Relaxed surfaces of Ba5W4O15 (P-3m1)

Miller indices refer to the conventional cell with roughly a = 5.7 Å, c = 11.6 Å. A slab's termination, or an adsorbate's site, needn't be the most stable one. Unless it was free, the lattice is the bulk crystal's, which may come from another functional.

A (0001) slab with H added as an adsorbate (15 Ba, 1 H, 45 O and 12 W atoms), relaxed in r2SCAN with the first 42 atoms held:
73
Lattice="0 9.9171 0 -8.5885 4.9586 0 0 0 25.6522" pbc="T T F"
Ba -2.863 1.653 6.872
Ba -5.726 6.611 6.872
Ba 0 6.611 6.872
O 0 1.565 7.065
O -7.233 4.176 7.065
O -4.218 4.176 7.065
O -1.507 4.176 7.065
O -2.863 6.524 7.065
O -7.081 9.134 7.065
O -4.37 9.134 7.065
O -1.356 9.134 7.065
O -5.726 11.482 7.065
W 0 0 7.988
W -2.863 4.959 7.988
W -5.726 9.917 7.988
Ba -5.726 3.306 9.117
Ba 0 3.306 9.117
Ba -2.863 8.264 9.117
O -1.438 0.83 9.281
O -2.863 3.299 9.281
O -7.151 5.788 9.281
O -4.3 5.788 9.281
O -1.425 5.788 9.281
O -5.726 8.257 9.281
O 0 8.257 9.281
O -7.163 10.747 9.281
O -4.288 10.747 9.281
W -2.863 1.653 10.482
W -5.726 6.611 10.482
W 0 6.611 10.482
Ba 0 0 11.576
O -4.294 2.479 11.576
O -1.431 2.479 11.576
O -5.726 4.959 11.576
Ba -2.863 4.959 11.576
O 0 4.959 11.576
O -7.157 7.438 11.576
O -4.294 7.438 11.576
O -1.431 7.438 11.576
Ba -5.726 9.917 11.576
O -2.863 9.917 11.576
O -7.157 12.396 11.576
W 0 3.304 12.68
W -2.863 8.264 12.682
W -5.726 13.218 12.681
O -0.007 1.651 13.869
O -7.145 4.135 13.903
O -4.284 4.086 13.891
O -1.446 4.106 13.884
O -2.877 6.591 13.897
O -7.156 9.086 13.915
O -4.273 9.117 13.892
O -1.433 9.092 13.878
O -5.742 11.566 13.857
Ba -2.853 11.562 13.918
Ba -8.573 11.581 14.047
Ba -5.754 6.641 14.054
W -2.878 5.012 15.077
W -0.041 0.036 15.159
W -5.689 9.97 15.168
O -4.25 5.675 16.082
O -1.512 5.696 16.087
O -7.278 5.786 16.103
O -5.634 8.418 16.127
O -0.027 8.386 16.108
O -7.059 10.728 16.106
O -1.415 10.729 16.072
O -4.343 10.845 16.069
Ba -5.844 3.392 16.302
O -2.78 3.369 16.338
Ba -8.55 8.332 16.303
Ba -2.854 8.261 16.299
H -3.083 2.449 16.389

A (0001) slab with H added as an adsorbate (15 Ba, 1 H, 45 O and 12 W atoms), relaxed in r2SCAN with the first 42 atoms held:
73
Lattice="0 9.9171 0 -8.5885 4.9586 0 0 0 25.6522" pbc="T T F"
Ba -2.863 1.653 6.872
Ba -5.726 6.611 6.872
Ba 0 6.611 6.872
O 0 1.565 7.065
O -7.233 4.176 7.065
O -4.218 4.176 7.065
O -1.507 4.176 7.065
O -2.863 6.524 7.065
O -7.081 9.134 7.065
O -4.37 9.134 7.065
O -1.356 9.134 7.065
O -5.726 11.482 7.065
W 0 0 7.988
W -2.863 4.959 7.988
W -5.726 9.917 7.988
Ba -5.726 3.306 9.117
Ba 0 3.306 9.117
Ba -2.863 8.264 9.117
O -1.438 0.83 9.281
O -2.863 3.299 9.281
O -7.151 5.788 9.281
O -4.3 5.788 9.281
O -1.425 5.788 9.281
O -5.726 8.257 9.281
O 0 8.257 9.281
O -7.163 10.747 9.281
O -4.288 10.747 9.281
W -2.863 1.653 10.482
W -5.726 6.611 10.482
W 0 6.611 10.482
Ba 0 0 11.576
O -4.294 2.479 11.576
O -1.431 2.479 11.576
O -5.726 4.959 11.576
Ba -2.863 4.959 11.576
O 0 4.959 11.576
O -7.157 7.438 11.576
O -4.294 7.438 11.576
O -1.431 7.438 11.576
Ba -5.726 9.917 11.576
O -2.863 9.917 11.576
O -7.157 12.396 11.576
W -5.717 3.301 12.679
W -0.009 3.305 12.675
W -2.867 8.273 12.675
O -0.021 1.65 13.881
O -7.141 4.124 13.886
O -4.288 4.12 13.884
O -1.435 4.129 13.883
O -2.87 6.626 13.89
O -7.172 9.088 13.889
O -4.293 9.096 13.883
O -1.439 9.11 13.881
O -5.713 11.571 13.884
Ba -2.857 1.649 14.046
Ba -5.71 6.632 14.034
Ba -0.01 6.587 14.033
W -8.502 4.908 15.059
W -2.871 4.932 15.166
W -5.706 9.937 15.166
O -2.868 3.379 16.111
O -4.232 5.722 16.095
O -1.516 5.732 16.093
O -7.278 5.779 16.103
O -5.719 8.363 16.093
O -0.05 8.368 16.1
O -7.074 10.717 16.095
O -4.363 10.714 16.112
Ba -2.887 8.173 16.244
Ba -8.522 8.331 16.242
O -1.394 10.716 16.224
Ba -5.713 13.215 16.307
H -1.216 0.707 17.166

A (0001) slab (15 Ba, 45 O and 12 W atoms), relaxed in r2SCAN with the first 42 atoms held:
72
Lattice="0 9.9171 0 -8.5885 4.9586 0 0 0 25.6522" pbc="T T F"
Ba -2.863 1.653 6.872
Ba -5.726 6.611 6.872
Ba 0 6.611 6.872
O 0 1.565 7.065
O -7.233 4.176 7.065
O -4.218 4.176 7.065
O -1.507 4.176 7.065
O -2.863 6.524 7.065
O -7.081 9.134 7.065
O -4.37 9.134 7.065
O -1.356 9.134 7.065
O -5.726 11.482 7.065
W 0 0 7.988
W -2.863 4.959 7.988
W -5.726 9.917 7.988
Ba -5.726 3.306 9.117
Ba 0 3.306 9.117
Ba -2.863 8.264 9.117
O -1.438 0.83 9.281
O -2.863 3.299 9.281
O -7.151 5.788 9.281
O -4.3 5.788 9.281
O -1.425 5.788 9.281
O -5.726 8.257 9.281
O 0 8.257 9.281
O -7.163 10.747 9.281
O -4.288 10.747 9.281
W -2.863 1.653 10.482
W -5.726 6.611 10.482
W 0 6.611 10.482
Ba 0 0 11.576
O -4.294 2.479 11.576
O -1.431 2.479 11.576
O -5.726 4.959 11.576
Ba -2.863 4.959 11.576
O 0 4.959 11.576
O -7.157 7.438 11.576
O -4.294 7.438 11.576
O -1.431 7.438 11.576
Ba -5.726 9.917 11.576
O -2.863 9.917 11.576
O -7.157 12.396 11.576
W -5.726 3.306 12.671
W 0 3.306 12.671
W -2.863 8.264 12.672
O -0.001 1.66 13.873
O -7.151 4.128 13.873
O -4.301 4.129 13.873
O -1.425 4.129 13.874
O -2.863 6.62 13.873
O -7.163 9.086 13.873
O -4.287 9.086 13.872
O -1.439 9.086 13.872
O -5.725 11.577 13.873
Ba -2.863 1.653 14.036
Ba -5.725 6.611 14.036
Ba 0 6.611 14.037
W 0 0 15.166
W -2.863 4.958 15.166
W -5.726 9.917 15.166
O -1.355 0.782 16.09
O -2.863 3.393 16.091
O -7.233 5.741 16.091
O -4.218 5.741 16.09
O -1.508 5.741 16.09
O -5.725 8.352 16.09
O -0.001 8.352 16.09
O -7.081 10.699 16.091
O -4.37 10.699 16.09
Ba -5.726 3.306 16.281
Ba 0 3.306 16.281
Ba -2.862 8.265 16.284
